Relaxed structures: AlAs/In0.8125Al0.1875As on In0.9375Al0.0625P(001)

Each layer is strained to the substrate's lattice, and an alloy is one quasirandom cell.

Bulk In0.8125Al0.1875As, strained in its (001) plane (In0.8125Al0.1875As), relaxed in r2SCAN+rVV10:
{"group": "C2", "cell": {"a": 11.718, "b": 11.718, "c": 12.315, "beta": 90.0}, "sites": [["Al", "2a", 0, 0.7455, 0], ["Al", "4c", 0.0002, 0.5022, 0.7524], ["As", "4c", 0.1126, 0.6248, 0.8753], ["As", "4c", 0.1187, 0.6189, 0.3673], ["As", "4c", 0.119, 0.3812, 0.1324], ["As", "4c", 0.1195, 0.3822, 0.6345], ["As", "4c", 0.1199, 0.868, 0.1152], ["As", "4c", 0.1252, 0.1256, 0.8771], ["As", "4c", 0.1255, 0.8744, 0.6231], ["As", "4c", 0.126, 0.1251, 0.375], ["In", "2a", 0, 0.2549, 0], ["In", "2b", 0, 0.2549, 0.5], ["In", "2b", 0, 0.7453, 0.5], ["In", "4c", 0.0008, 0.9974, 0.2476], ["In", "4c", 0.2454, 0.5002, 0.5002], ["In", "4c", 0.2457, 0.4999, 0.9997], ["In", "4c", 0.2477, 0.7495, 0.7525], ["In", "4c", 0.248, 0.7505, 0.2479]]}

A superlattice of the two layers (29 Al, 48 As and 19 In atoms), relaxed in r2SCAN:
96
Lattice="8.2859 0 0 0 8.2859 0 0 0 34.8735" pbc="T T T"
Al 4.161 4.163 0.646
Al 8.267 4.16 0.64
Al 4.16 8.267 0.642
Al 8.267 8.266 0.607
As 6.217 4.147 2.033
As 2.068 4.163 1.992
As 2.063 8.263 1.977
As 6.223 8.28 2.018
Al 2.068 2.069 3.345
Al 6.218 2.069 3.383
Al 2.068 6.215 3.381
Al 6.218 6.215 3.393
As 0.009 2.07 4.74
As 4.134 2.069 4.735
As 4.14 6.216 4.75
As 0.003 6.215 4.756
Al 0.003 0.003 6.116
Al 4.14 0.002 6.114
Al 0.003 4.14 6.115
Al 4.14 4.14 6.113
As 2.071 0.001 7.484
As 6.214 0.002 7.479
As 2.071 4.142 7.486
As 6.215 4.141 7.482
Al 2.07 2.069 8.851
Al 6.216 2.069 8.852
Al 2.07 6.217 8.852
Al 6.216 6.217 8.852
As 0.001 2.063 10.223
As 4.142 2.07 10.211
As 0.002 6.223 10.228
As 4.141 6.216 10.216
Al 0.003 0.003 11.615
Al 4.14 0.004 11.583
Al 0.003 4.139 11.58
Al 4.14 4.14 11.576
As 2.072 4.134 12.95
As 6.214 4.139 12.932
As 2.091 0.009 12.982
As 6.196 0.004 12.965
Al 6.197 2.086 14.322
Al 2.089 6.201 14.321
Al 6.198 6.2 14.308
Al 2.09 2.086 14.358
As 8.28 6.223 15.617
As 8.267 2.063 15.657
As 4.165 2.171 15.734
As 4.149 6.116 15.693
Al 4.165 4.165 17.201
In 8.259 4.162 17.215
In 4.167 8.268 17.207
In 8.255 8.267 17.249
As 2.175 4.148 18.626
As 6.106 4.246 18.726
As 2.088 0.001 18.76
As 6.188 8.183 18.86
In 2.116 2.116 20.267
In 6.175 2.109 20.267
In 2.109 6.175 20.274
Al 6.175 6.175 20.274
As 8.186 6.196 21.691
As 0.004 2.08 21.783
As 4.243 6.109 21.813
As 4.145 2.175 21.906
Al 4.159 4.163 23.328
In 8.273 4.163 23.332
In 4.156 8.263 23.325
In 8.27 8.259 23.323
As 6.11 4.145 24.804
As 2.176 4.157 24.781
As 2.08 8.278 24.9
As 6.204 8.285 24.922
In 2.114 2.114 26.442
In 6.177 2.112 26.444
In 2.113 6.177 26.441
In 6.174 6.175 26.443
As 8.279 2.089 27.979
As -0.001 6.194 27.956
As 4.158 2.178 28.109
As 4.145 6.108 28.087
In 8.26 8.27 29.533
Al 4.162 4.158 29.574
In 8.264 4.157 29.568
In 4.163 8.273 29.559
As 2.17 4.145 31
As 2.06 0.002 31.084
As 6.114 4.244 31.092
As 6.219 8.185 31.174
In 2.088 2.097 32.618
In 6.2 2.091 32.608
In 2.085 6.193 32.622
Al 6.199 6.195 32.616
As 4.243 6.214 34.129
As 8.185 6.192 34.096
As 4.147 2.071 34.223
As 8.283 2.088 34.189
